Relaxed structures from a DFT study of CH3CO adsorbed on Rh(211)

They can include metastable forms and reference structures, such as a clean host or a free molecule. Learned potentials proposed many of the starting structures, and made any amorphous part.

A slab (C2H3ORh72), relaxed in rev-vdW-DF2 with the first 36 atoms held:
78
Lattice="10.4379 0 0 -2.0876 10.227 0 0 0 25" pbc="T T F"
Rh 9.394 0.852 6
Rh 7.307 2.557 6
Rh 5.219 4.261 6
Rh 3.131 5.966 6
Rh 1.044 7.67 6
Rh -1.044 9.375 6
Rh 3.479 0 6.778
Rh 1.392 1.704 6.778
Rh -0.696 3.409 6.778
Rh 7.654 5.114 6.778
Rh 5.567 6.818 6.778
Rh 3.479 8.523 6.778
Rh 5.915 0.852 7.556
Rh 3.827 2.557 7.556
Rh 1.74 4.261 7.556
Rh -0.348 5.966 7.556
Rh 8.002 7.67 7.556
Rh 5.915 9.375 7.556
Rh 0 0 8.334
Rh 8.35 1.704 8.334
Rh 6.263 3.409 8.334
Rh 4.175 5.114 8.334
Rh 2.088 6.818 8.334
Rh 0 8.523 8.334
Rh 2.436 0.852 9.112
Rh 0.348 2.557 9.112
Rh 8.698 4.261 9.112
Rh 6.611 5.966 9.112
Rh 4.523 7.67 9.112
Rh 2.436 9.375 9.112
Rh 6.959 0 9.89
Rh 4.871 1.704 9.89
Rh 2.783 3.409 9.89
Rh 0.696 5.114 9.89
Rh -1.392 6.818 9.89
Rh 6.959 8.523 9.89
Rh 9.377 0.837 10.657
Rh 7.294 2.542 10.656
Rh 5.209 4.248 10.658
Rh 3.12 5.952 10.656
Rh 1.035 7.657 10.661
Rh -1.053 9.362 10.658
Rh 1.369 1.683 11.398
Rh 9.72 3.389 11.4
Rh 7.638 5.093 11.402
Rh 5.549 6.794 11.401
Rh 3.467 8.499 11.398
Rh 1.377 10.206 11.394
Rh 5.919 0.845 12.18
Rh 3.827 2.555 12.177
Rh 1.732 4.264 12.18
Rh -0.349 5.967 12.174
Rh 8.002 7.671 12.174
Rh 5.933 9.358 12.215
Rh 8.351 1.7 13.039
Rh 6.262 3.409 13.041
Rh 4.168 5.111 13.04
Rh 2.086 6.819 13.045
Rh -0.004 8.518 13.041
Rh -2.087 10.226 13.03
Rh 2.429 0.848 13.695
Rh 0.34 2.551 13.697
Rh 8.691 4.242 13.701
Rh 6.59 5.947 13.698
Rh 4.511 7.663 13.695
Rh 2.419 9.367 13.694
Rh 4.834 1.663 14.415
Rh 2.746 3.365 14.414
Rh 0.66 5.075 14.413
Rh 4.817 10.195 14.416
Rh 8.994 6.79 14.48
Rh 6.924 8.506 14.465
C 8.652 7.478 16.258
O 7.682 8.262 16.417
H 0.045 7.708 17.306
H -0.649 6.082 17.436
C -0.898 7.151 17.427
H -1.38 7.447 18.37

A slab (C2H3ORh72), relaxed in rev-vdW-DF2 with the first 36 atoms held:
78
Lattice="10.4379 0 0 -2.0876 10.227 0 0 0 25" pbc="T T F"
Rh 9.394 0.852 6
Rh 7.307 2.557 6
Rh 5.219 4.261 6
Rh 3.131 5.966 6
Rh 1.044 7.67 6
Rh -1.044 9.375 6
Rh 3.479 0 6.778
Rh 1.392 1.704 6.778
Rh -0.696 3.409 6.778
Rh 7.654 5.114 6.778
Rh 5.567 6.818 6.778
Rh 3.479 8.523 6.778
Rh 5.915 0.852 7.556
Rh 3.827 2.557 7.556
Rh 1.74 4.261 7.556
Rh -0.348 5.966 7.556
Rh 8.002 7.67 7.556
Rh 5.915 9.375 7.556
Rh 0 0 8.334
Rh 8.35 1.704 8.334
Rh 6.263 3.409 8.334
Rh 4.175 5.114 8.334
Rh 2.088 6.818 8.334
Rh 0 8.523 8.334
Rh 2.436 0.852 9.112
Rh 0.348 2.557 9.112
Rh 8.698 4.261 9.112
Rh 6.611 5.966 9.112
Rh 4.523 7.67 9.112
Rh 2.436 9.375 9.112
Rh 6.959 0 9.89
Rh 4.871 1.704 9.89
Rh 2.783 3.409 9.89
Rh 0.696 5.114 9.89
Rh -1.392 6.818 9.89
Rh 6.959 8.523 9.89
Rh 9.394 0.826 10.681
Rh 7.294 2.543 10.651
Rh 5.204 4.245 10.655
Rh 3.119 5.953 10.653
Rh 1.031 7.657 10.655
Rh -1.052 9.353 10.651
Rh 1.372 1.679 11.395
Rh 9.72 3.387 11.394
Rh 7.635 5.09 11.403
Rh 5.549 6.792 11.393
Rh 3.457 8.495 11.399
Rh 1.362 10.19 11.406
Rh 5.907 0.849 12.172
Rh 3.828 2.562 12.171
Rh 1.737 4.269 12.173
Rh -0.357 5.966 12.178
Rh 7.997 7.669 12.164
Rh 5.902 9.373 12.176
Rh 8.344 1.691 13.026
Rh 6.261 3.408 13.031
Rh 4.163 5.128 13.03
Rh 2.062 6.827 13.028
Rh 0.021 0.032 13.069
Rh -0.002 8.559 13.193
Rh 2.47 0.909 13.695
Rh 0.34 2.585 13.697
Rh 8.679 4.213 13.697
Rh 6.583 5.932 13.697
Rh 4.532 7.667 13.694
Rh 2.453 9.369 13.7
Rh 4.857 1.681 14.416
Rh 2.758 3.403 14.414
Rh 0.652 5.073 14.413
Rh 8.996 6.771 14.414
Rh 6.881 8.44 14.432
Rh 4.824 10.196 14.416
C -0.837 8.621 15.094
O -1.868 9.484 15.159
H 0.891 7.968 16.224
C 0.04 8.653 16.325
H 0.418 9.68 16.479
H -0.558 8.375 17.209

A slab (C2H3ORh72), relaxed in rev-vdW-DF2 with the first 36 atoms held:
78
Lattice="10.4379 0 0 -2.0876 10.227 0 0 0 25" pbc="T T F"
Rh 9.394 0.852 6
Rh 7.307 2.557 6
Rh 5.219 4.261 6
Rh 3.131 5.966 6
Rh 1.044 7.67 6
Rh -1.044 9.375 6
Rh 3.479 0 6.778
Rh 1.392 1.704 6.778
Rh -0.696 3.409 6.778
Rh 7.654 5.114 6.778
Rh 5.567 6.818 6.778
Rh 3.479 8.523 6.778
Rh 5.915 0.852 7.556
Rh 3.827 2.557 7.556
Rh 1.74 4.261 7.556
Rh -0.348 5.966 7.556
Rh 8.002 7.67 7.556
Rh 5.915 9.375 7.556
Rh 0 0 8.334
Rh 8.35 1.704 8.334
Rh 6.263 3.409 8.334
Rh 4.175 5.114 8.334
Rh 2.088 6.818 8.334
Rh 0 8.523 8.334
Rh 2.436 0.852 9.112
Rh 0.348 2.557 9.112
Rh 8.698 4.261 9.112
Rh 6.611 5.966 9.112
Rh 4.523 7.67 9.112
Rh 2.436 9.375 9.112
Rh 6.959 0 9.89
Rh 4.871 1.704 9.89
Rh 2.783 3.409 9.89
Rh 0.696 5.114 9.89
Rh -1.392 6.818 9.89
Rh 6.959 8.523 9.89
Rh 9.382 0.835 10.655
Rh 7.297 2.542 10.658
Rh 5.213 4.251 10.658
Rh 3.125 5.95 10.66
Rh 1.038 7.654 10.66
Rh -1.049 9.36 10.655
Rh 1.376 1.677 11.395
Rh 9.724 3.386 11.392
Rh 7.634 5.091 11.405
Rh 5.553 6.794 11.406
Rh 3.471 8.496 11.396
Rh 1.382 10.209 11.388
Rh 5.92 0.847 12.176
Rh 3.833 2.556 12.18
Rh 1.743 4.257 12.175
Rh -0.367 5.974 12.196
Rh 8.004 7.666 12.18
Rh 5.932 9.354 12.195
Rh 8.356 1.687 13.032
Rh 6.264 3.403 13.041
Rh 4.187 5.111 13.046
Rh 2.09 6.814 13.042
Rh 0.006 8.534 13.03
Rh -2.085 10.219 13.03
Rh 2.437 0.842 13.694
Rh 0.356 2.534 13.691
Rh 8.714 4.198 13.675
Rh 4.505 7.666 13.692
Rh 2.424 9.367 13.691
Rh 6.595 5.942 13.807
Rh 4.842 1.654 14.416
Rh 2.752 3.361 14.416
Rh 0.683 5.045 14.411
Rh 4.825 10.2 14.412
Rh 9.066 6.712 14.459
Rh 6.899 8.538 14.454
C 7.399 6.2 15.664
O 7.394 7.426 16.123
H 7.516 4.114 16.22
C 7.357 5.095 16.686
H 6.366 5.101 17.17
H 8.122 5.272 17.459

A slab (C2H3ORh72), relaxed in rev-vdW-DF2 with the first 36 atoms held:
78
Lattice="10.4379 0 0 -2.0876 10.227 0 0 0 25" pbc="T T F"
Rh 9.394 0.852 6
Rh 7.307 2.557 6
Rh 5.219 4.261 6
Rh 3.131 5.966 6
Rh 1.044 7.67 6
Rh -1.044 9.375 6
Rh 3.479 0 6.778
Rh 1.392 1.704 6.778
Rh -0.696 3.409 6.778
Rh 7.654 5.114 6.778
Rh 5.567 6.818 6.778
Rh 3.479 8.523 6.778
Rh 5.915 0.852 7.556
Rh 3.827 2.557 7.556
Rh 1.74 4.261 7.556
Rh -0.348 5.966 7.556
Rh 8.002 7.67 7.556
Rh 5.915 9.375 7.556
Rh 0 0 8.334
Rh 8.35 1.704 8.334
Rh 6.263 3.409 8.334
Rh 4.175 5.114 8.334
Rh 2.088 6.818 8.334
Rh 0 8.523 8.334
Rh 2.436 0.852 9.112
Rh 0.348 2.557 9.112
Rh 8.698 4.261 9.112
Rh 6.611 5.966 9.112
Rh 4.523 7.67 9.112
Rh 2.436 9.375 9.112
Rh 6.959 0 9.89
Rh 4.871 1.704 9.89
Rh 2.783 3.409 9.89
Rh 0.696 5.114 9.89
Rh -1.392 6.818 9.89
Rh 6.959 8.523 9.89
Rh 9.388 0.842 10.658
Rh 7.3 2.542 10.66
Rh 5.213 4.245 10.66
Rh 3.126 5.951 10.655
Rh 1.032 7.653 10.655
Rh -1.053 9.359 10.658
Rh 1.372 1.682 11.405
Rh 9.728 3.385 11.406
Rh 7.646 5.088 11.396
Rh 5.557 6.8 11.389
Rh 3.464 8.495 11.395
Rh 1.374 10.204 11.392
Rh 5.918 0.848 12.175
Rh 3.809 2.565 12.196
Rh 1.742 4.257 12.18
Rh -0.33 5.945 12.195
Rh 8.008 7.664 12.176
Rh 5.921 9.374 12.18
Rh 8.362 1.701 13.046
Rh 6.265 3.405 13.042
Rh 4.181 5.125 13.03
Rh 2.09 6.809 13.03
Rh 0.005 8.505 13.032
Rh -2.086 10.221 13.041
Rh 2.452 0.789 13.674
Rh 8.681 4.257 13.692
Rh 6.6 5.958 13.691
Rh 4.525 7.66 13.694
Rh 2.444 9.351 13.691
Rh 0.332 2.532 13.806
Rh 4.858 1.637 14.411
Rh 9 6.79 14.412
Rh 6.93 8.472 14.416
Rh 4.84 10.179 14.416
Rh 2.802 3.302 14.459
Rh 0.637 5.128 14.455
C 1.136 2.789 15.663
O 1.124 4.014 16.125
H 1.27 0.702 16.214
C 1.094 1.679 16.682
H 0.096 1.672 17.153
H 1.847 1.863 17.465

A slab (C2H3ORh72), relaxed in rev-vdW-DF2 with the first 36 atoms held:
78
Lattice="10.4379 0 0 -2.0876 10.227 0 0 0 25" pbc="T T F"
Rh 9.394 0.852 6
Rh 7.307 2.557 6
Rh 5.219 4.261 6
Rh 3.131 5.966 6
Rh 1.044 7.67 6
Rh -1.044 9.375 6
Rh 3.479 0 6.778
Rh 1.392 1.704 6.778
Rh -0.696 3.409 6.778
Rh 7.654 5.114 6.778
Rh 5.567 6.818 6.778
Rh 3.479 8.523 6.778
Rh 5.915 0.852 7.556
Rh 3.827 2.557 7.556
Rh 1.74 4.261 7.556
Rh -0.348 5.966 7.556
Rh 8.002 7.67 7.556
Rh 5.915 9.375 7.556
Rh 0 0 8.334
Rh 8.35 1.704 8.334
Rh 6.263 3.409 8.334
Rh 4.175 5.114 8.334
Rh 2.088 6.818 8.334
Rh 0 8.523 8.334
Rh 2.436 0.852 9.112
Rh 0.348 2.557 9.112
Rh 8.698 4.261 9.112
Rh 6.611 5.966 9.112
Rh 4.523 7.67 9.112
Rh 2.436 9.375 9.112
Rh 6.959 0 9.89
Rh 4.871 1.704 9.89
Rh 2.783 3.409 9.89
Rh 0.696 5.114 9.89
Rh -1.392 6.818 9.89
Rh 6.959 8.523 9.89
Rh 9.377 0.837 10.657
Rh 7.294 2.542 10.656
Rh 5.209 4.248 10.658
Rh 3.12 5.952 10.656
Rh 1.035 7.657 10.661
Rh -1.053 9.362 10.658
Rh 1.369 1.683 11.398
Rh 9.72 3.389 11.4
Rh 7.638 5.093 11.402
Rh 5.549 6.794 11.401
Rh 3.467 8.499 11.398
Rh 1.377 10.206 11.394
Rh 5.919 0.845 12.18
Rh 3.827 2.555 12.177
Rh 1.732 4.264 12.18
Rh -0.349 5.967 12.174
Rh 8.002 7.671 12.174
Rh 5.933 9.358 12.215
Rh 8.351 1.7 13.039
Rh 6.262 3.409 13.041
Rh 4.168 5.111 13.04
Rh 2.086 6.819 13.045
Rh -0.004 8.518 13.041
Rh -2.087 10.226 13.03
Rh 2.429 0.848 13.694
Rh 0.34 2.551 13.697
Rh 8.691 4.242 13.701
Rh 6.591 5.947 13.698
Rh 4.511 7.663 13.695
Rh 2.418 9.367 13.694
Rh 4.834 1.663 14.415
Rh 2.746 3.365 14.414
Rh 0.66 5.075 14.413
Rh 4.817 10.195 14.416
Rh 8.994 6.791 14.48
Rh 6.924 8.506 14.465
C 8.658 7.485 16.257
O 7.687 8.269 16.415
H 0.051 7.736 17.3
H -0.625 6.102 17.432
C -0.886 7.168 17.423
H -1.369 7.459 18.367
